Relaxed crystal structures

TiMnFe (Cmcm), no spin, relaxed in r2SCAN:
{"group": "Cmcm", "cell": {"a": 4.826, "b": 7.918, "c": 7.626}, "sites": [["Ti", "8f", 0, 0.3321, 0.0628], ["Mn", "4a", 0, 0, 0], ["Mn", "4c", 0, 0.8265, 0.25], ["Fe", "8g", 0.2427, 0.5873, 0.25]]}

Ti3FeCo2 (P-3m1), relaxed in r2SCAN:
{"group": "P-3m1", "cell": {"a": 4.22, "c": 5.171}, "sites": [["Fe", "1a", 0, 0, 0], ["Co", "2d", "1/3", "2/3", 0.3353], ["Ti", "1b", 0, 0, 0.5], ["Ti", "2d", "1/3", "2/3", 0.8364]]}

NiTiN (P4/nmm), relaxed in r2SCAN:
{"group": "P4/nmm", "origin": 2, "cell": {"a": 2.936, "c": 7.034}, "sites": [["Ni", "2c", 0.25, 0.25, 0.0927], ["N", "2c", 0.25, 0.25, 0.3622], ["Ti", "2c", 0.25, 0.25, 0.6613]]}

ZnCo2Ti3N3 (P4/mmm), relaxed in r2SCAN:
{"group": "P4/mmm", "cell": {"a": 2.962, "c": 10.482}, "sites": [["Zn", "1c", 0.5, 0.5, 0], ["Co", "2g", 0, 0, 0.1267], ["N", "2g", 0, 0, 0.3072], ["Ti", "2h", 0.5, 0.5, 0.2879], ["Ti", "1b", 0, 0, 0.5], ["N", "1d", 0.5, 0.5, 0.5]]}

TiVNi (Cmcm), relaxed in r2SCAN:
{"group": "Cmcm", "cell": {"a": 4.912, "b": 8.372, "c": 7.914}, "sites": [["Ti", "8f", 0, 0.3315, 0.067], ["V", "4a", 0, 0, 0], ["V", "4c", 0, 0.8137, 0.25], ["Ni", "8g", 0.2463, 0.5777, 0.25]]}

TiVNi (Cmcm), no spin, relaxed in r2SCAN:
{"group": "Cmcm", "cell": {"a": 4.861, "b": 8.429, "c": 7.888}, "sites": [["Ti", "8f", 0, 0.3313, 0.0654], ["V", "4a", 0, 0, 0], ["V", "4c", 0, 0.8181, 0.25], ["Ni", "8g", 0.2453, 0.58, 0.25]]}

TiNiP (P-62m), relaxed in r2SCAN:
{"group": "P-62m", "cell": {"a": 5.984, "c": 3.592}, "sites": [["Ti", "3g", 0.5907, 0, 0.5], ["Ni", "3f", 0.2547, 0, 0], ["P", "2c", "1/3", "2/3", 0], ["P", "1b", 0, 0, 0.5]]}

Ti2NiZnC2 (P4mm), relaxed in r2SCAN:
{"group": "P4mm", "cell": {"a": 3.021, "c": 7.326}, "sites": [["Ni", "1a", 0, 0, 0], ["C", "1a", 0, 0, 0.2588], ["Ti", "1b", 0.5, 0.5, 0.2546], ["Ti", "1a", 0, 0, 0.5424], ["C", "1b", 0.5, 0.5, 0.5455], ["Zn", "1b", 0.5, 0.5, 0.8267]]}
